Relaxed structures: I4/mmm La2O2Te(102) on P4mm BaTiO3(100)

1 cell of La2O2Te(102) on 4 of BaTiO3(100), with [010] along [001]; the film is strained by +3.0% and −1.8% in the plane and −0.4% along its normal. The learned potential PET-MAD placed the film on the substrate, for up to three pairs of terminations. DFT then relaxed up to 6 Å on each side of the interface, with the rest of the substrate held and the rest of the film rigid, and the same atoms of each slab alone.

The interface (20 Ba, 22 La, 82 O, 11 Te and 20 Ti atoms), relaxed in r2SCAN+rVV10:
155
Lattice="0 4.0379 0 -15.9046 0 0 0 0 51.2" pbc="T T F"
O -13.924 1.968 6.729
O -9.947 1.968 6.729
O -5.971 1.968 6.729
O -1.995 1.968 6.729
Ba -15.895 0.02 6.775
Ba -11.919 0.02 6.775
Ba -7.943 0.02 6.775
Ba -3.966 0.02 6.775
O -11.937 1.98 8.64
O -7.961 1.98 8.64
O -3.985 1.98 8.64
O -0.009 1.98 8.64
Ti -13.901 2.074 8.622
Ti -9.925 2.074 8.622
Ti -5.949 2.074 8.622
Ti -1.972 2.074 8.622
O -13.919 3.969 8.632
O -9.942 3.969 8.632
O -5.966 3.969 8.632
O -1.99 3.969 8.632
Ba -15.901 0.014 10.68
Ba -11.925 0.014 10.68
Ba -7.949 0.014 10.68
Ba -3.973 0.014 10.68
O -13.919 1.972 10.669
O -9.943 1.972 10.669
O -5.966 1.972 10.669
O -1.99 1.972 10.669
O -11.928 1.974 12.64
O -7.952 1.974 12.64
O -3.976 1.974 12.64
O 0 1.974 12.64
Ti -13.917 2.087 12.64
Ti -9.94 2.087 12.64
Ti -5.964 2.087 12.64
Ti -1.988 2.087 12.64
O -13.917 3.953 12.64
O -9.94 3.953 12.64
O -5.964 3.953 12.64
O -1.988 3.953 12.64
Ba -11.928 0.013 14.628
Ba -7.952 0.013 14.628
Ba -3.976 0.013 14.628
Ba 0 0.013 14.628
O -13.917 1.974 14.628
O -9.94 1.974 14.628
O -5.964 1.974 14.628
O -1.988 1.974 14.628
O -11.928 1.974 16.616
O -7.952 1.974 16.616
O -3.976 1.974 16.616
O 0 1.974 16.616
Ti -13.917 2.087 16.616
Ti -9.94 2.087 16.616
Ti -5.964 2.087 16.616
Ti -1.988 2.087 16.616
O -13.917 3.953 16.616
O -9.94 3.953 16.616
O -5.964 3.953 16.616
O -1.988 3.953 16.616
Ba -11.928 0.013 18.604
Ba -7.952 0.013 18.604
Ba -3.976 0.013 18.604
Ba 0 0.013 18.604
O -13.917 1.974 18.604
O -9.94 1.974 18.604
O -5.964 1.974 18.604
O -1.988 1.974 18.604
Ti -10.005 2.103 20.548
O -15.843 1.968 20.604
O -11.892 1.962 20.584
O -7.958 1.969 20.598
O -3.936 1.974 20.594
Ti -13.946 2.096 20.614
Ti -6.035 2.087 20.619
Ti -2.026 2.099 20.562
O -13.887 3.944 20.613
O -9.949 3.944 20.599
O -5.973 3.946 20.578
O -1.961 3.941 20.579
Ba -4.027 0.007 22.532
O -1.932 1.948 22.531
O -5.99 1.969 22.55
Ba -15.853 0.013 22.617
Ba -7.975 0.003 22.594
O -13.819 1.98 22.632
O -10 1.973 22.602
Ba -11.979 0.025 22.684
Ti -9.989 2.133 24.446
Ti -1.94 2.103 24.42
O -15.851 1.96 24.514
O -9.925 3.916 24.52
O -2.03 3.928 24.519
O -5.948 3.967 24.507
O -8 1.948 24.576
Ti -6.221 2.002 24.646
O -3.853 1.952 24.558
Ti -13.957 2.094 24.683
O -13.964 3.927 24.738
O -11.82 1.937 24.862
La -4.2 3.99 26.129
O -5.696 1.964 26.433
O -13.992 1.952 26.613
Te -1.782 1.938 27.244
La -14.961 3.978 27.274
La -11.744 1.943 27.749
O -12.851 3.967 28.303
Te -8.986 3.961 28.404
O -4.903 3.976 28.402
La -6.023 1.956 28.91
La -2.836 3.967 29.652
O -11.764 1.948 30.115
Te -15.621 1.952 30.237
O -3.928 1.95 30.222
La -12.775 3.967 30.816
La -9.608 1.948 31.256
O -10.683 3.969 31.948
Te -6.697 3.971 31.938
O -2.704 3.965 31.933
La -3.739 1.947 32.595
La -0.565 3.977 33.013
O -9.528 1.946 33.665
Te -13.521 1.952 33.671
O -1.602 1.95 33.681
La -10.563 3.966 34.328
La -7.389 1.958 34.746
O -8.427 3.969 35.414
Te -4.441 3.971 35.404
O -0.448 3.965 35.398
La -1.483 1.947 36.061
La -14.213 3.977 36.479
O -7.272 1.946 37.131
O -15.251 1.95 37.147
Te -11.265 1.952 37.137
La -8.307 3.966 37.794
La -5.133 1.958 38.212
O -14.096 3.965 38.864
O -6.17 3.969 38.88
Te -2.185 3.971 38.87
La -15.178 1.951 39.532
La -11.978 3.968 39.864
O -12.992 1.95 40.561
Te -9.041 1.945 40.606
O -5.024 1.952 40.594
La -6.13 3.975 41.214
La -2.876 1.954 41.768
Te -15.83 3.971 42.327
O -11.939 3.967 42.276
O -3.971 3.971 42.318
La -12.987 1.952 42.856
La -9.858 3.974 43.382
O -10.851 1.949 43.934
Te -6.896 1.956 44.054
O -3.234 1.951 44.165
La -4.223 3.977 44.536

The strained slab of I4/mmm La2O2Te(102) alone (22 La, 22 O and 11 Te atoms), relaxed in r2SCAN+rVV10:
55
Lattice="0 4.0379 0 -15.9046 0 0 0 0 32" pbc="T T F"
La -4.672 3.966 6.842
O -5.656 1.947 7.203
Te -2.009 1.947 7.347
O -13.966 1.947 7.434
La -14.975 3.969 7.999
La -11.847 1.947 8.546
O -12.895 3.966 9.114
Te -9.039 3.966 9.051
O -4.953 3.965 9.062
La -6.055 1.947 9.595
La -2.805 3.964 10.174
Te -15.763 1.947 10.794
O -11.835 1.947 10.845
O -3.895 1.946 10.797
La -12.843 3.966 11.532
La -9.632 1.946 11.861
O -10.71 3.966 12.544
Te -6.725 3.968 12.534
O -2.731 3.962 12.528
La -3.766 1.944 13.191
La -0.592 3.974 13.609
Te -13.549 1.949 14.267
O -9.556 1.943 14.261
O -1.63 1.947 14.277
La -10.591 3.964 14.924
La -7.417 1.955 15.342
O -8.454 3.966 16.01
Te -4.469 3.968 16
O -0.475 3.962 15.994
La -1.51 1.944 16.657
La -14.241 3.974 17.075
O -15.278 1.947 17.743
Te -11.293 1.949 17.733
O -7.299 1.943 17.727
La -8.334 3.964 18.39
La -5.16 1.955 18.808
O -14.123 3.962 19.46
O -6.198 3.966 19.476
Te -2.212 3.968 19.466
La -15.206 1.949 20.128
La -12.005 3.965 20.46
O -13.02 1.947 21.157
Te -9.069 1.942 21.201
O -5.052 1.949 21.189
La -6.157 3.972 21.809
La -2.904 1.951 22.364
Te -15.857 3.968 22.922
O -11.966 3.964 22.872
O -3.998 3.969 22.914
La -13.014 1.95 23.451
La -9.886 3.971 23.978
O -10.879 1.946 24.529
Te -6.923 1.954 24.65
O -3.262 1.948 24.761
La -4.25 3.974 25.132

The interface (20 Ba, 22 La, 82 O, 11 Te and 20 Ti atoms), relaxed in r2SCAN+rVV10:
155
Lattice="0 4.0379 0 -15.9046 0 0 0 0 51.84" pbc="T T F"
O -15.808 1.929 6.626
O -11.832 1.929 6.626
O -7.856 1.929 6.626
O -3.88 1.929 6.626
O -13.87 3.887 6.648
O -9.893 3.887 6.648
O -5.917 3.887 6.648
O -1.941 3.887 6.648
Ti -13.992 2.096 6.759
Ti -10.016 2.096 6.759
Ti -6.04 2.096 6.759
Ti -2.064 2.096 6.759
Ba -11.947 0.009 8.559
Ba -7.971 0.009 8.559
Ba -3.995 0.009 8.559
Ba -0.019 0.009 8.559
O -13.894 1.966 8.639
O -9.918 1.966 8.639
O -5.942 1.966 8.639
O -1.965 1.966 8.639
O -15.856 1.962 10.626
O -11.88 1.962 10.626
O -7.904 1.962 10.626
O -3.928 1.962 10.626
Ti -13.986 2.101 10.644
Ti -10.009 2.101 10.644
Ti -6.033 2.101 10.644
Ti -2.057 2.101 10.644
O -13.897 3.935 10.629
O -9.921 3.935 10.629
O -5.945 3.935 10.629
O -1.969 3.935 10.629
Ba -11.928 0.013 12.612
Ba -7.952 0.013 12.612
Ba -3.976 0.013 12.612
Ba 0 0.013 12.612
O -13.917 1.974 12.612
O -9.94 1.974 12.612
O -5.964 1.974 12.612
O -1.988 1.974 12.612
O -11.928 1.974 14.6
O -7.952 1.974 14.6
O -3.976 1.974 14.6
O 0 1.974 14.6
Ti -13.917 2.087 14.6
Ti -9.94 2.087 14.6
Ti -5.964 2.087 14.6
Ti -1.988 2.087 14.6
O -13.917 3.953 14.6
O -9.94 3.953 14.6
O -5.964 3.953 14.6
O -1.988 3.953 14.6
Ba -11.928 0.013 16.588
Ba -7.952 0.013 16.588
Ba -3.976 0.013 16.588
Ba 0 0.013 16.588
O -13.917 1.974 16.588
O -9.94 1.974 16.588
O -5.964 1.974 16.588
O -1.988 1.974 16.588
O -11.928 1.974 18.576
O -7.952 1.974 18.576
O -3.976 1.974 18.576
O 0 1.974 18.576
Ti -13.917 2.087 18.576
Ti -9.94 2.087 18.576
Ti -5.964 2.087 18.576
Ti -1.988 2.087 18.576
O -13.917 3.953 18.576
O -9.94 3.953 18.576
O -5.964 3.953 18.576
O -1.988 3.953 18.576
Ba -11.908 0.011 20.548
Ba -7.981 0.01 20.532
Ba -4.003 0.011 20.538
O -9.942 1.976 20.547
O -5.963 1.97 20.529
Ba -15.872 0.012 20.556
O -13.922 1.973 20.553
O -1.987 1.975 20.588
Ti -2.007 2.089 22.539
O -6.013 3.971 22.527
O -11.915 1.977 22.574
O -7.962 1.97 22.553
O -3.974 1.979 22.554
O -0.031 1.983 22.602
Ti -13.847 2.072 22.608
Ti -9.925 2.083 22.631
Ti -6.022 2.066 22.555
O -13.885 3.967 22.563
O -9.923 3.962 22.606
O -2.011 3.955 22.606
Ba -15.839 0.005 24.387
O -5.988 1.977 24.425
Ba -4.123 4.036 24.399
Ba -11.903 0.013 24.549
Ba -7.92 0.021 24.539
O -13.862 1.979 24.494
O -9.901 1.972 24.518
O -2.067 1.973 24.624
La -2.454 2.01 26.922
O -3.567 4.03 27.23
O -12.008 4.033 27.396
Te -15.819 4.029 27.78
La -13.034 2.012 28.092
La -9.909 4.033 28.681
Te -7.145 2.013 29.078
O -10.987 2.014 29.221
O -3.002 2.011 29.252
La -4.074 4.029 29.634
La -0.892 2.011 30.384
Te -13.744 4.035 30.976
O -9.884 4.033 30.974
O -1.964 4.03 30.98
La -10.915 2.014 31.676
La -7.693 4.033 32.033
O -8.777 2.014 32.71
Te -4.792 2.016 32.7
O -0.798 2.01 32.694
La -1.833 4.03 33.356
La -14.564 2.022 33.774
O -15.601 4.033 34.443
Te -11.616 4.035 34.433
O -7.622 4.029 34.427
La -8.658 2.011 35.089
La -5.483 0.003 35.507
O -14.447 2.01 36.16
O -6.521 2.014 36.175
Te -2.535 2.016 36.166
La -15.482 4.03 36.822
La -12.308 2.022 37.24
O -13.345 4.033 37.908
Te -9.36 4.035 37.899
O -5.366 4.029 37.893
La -6.401 2.011 38.555
La -3.227 0.003 38.973
O -12.19 2.01 39.626
O -4.265 2.014 39.642
Te -0.279 2.016 39.632
La -13.273 4.034 40.293
La -10.072 2.013 40.625
O -11.087 4.033 41.322
Te -7.135 4.028 41.367
O -3.119 4.035 41.355
La -4.224 2.02 41.975
La -0.971 4.037 42.529
O -10.033 2.012 43.037
Te -13.924 2.016 43.088
O -2.065 2.017 43.079
La -11.081 4.036 43.617
La -7.953 2.019 44.143
O -8.945 4.032 44.695
Te -4.99 0.002 44.815
O -1.329 4.034 44.927
La -2.317 2.022 45.298
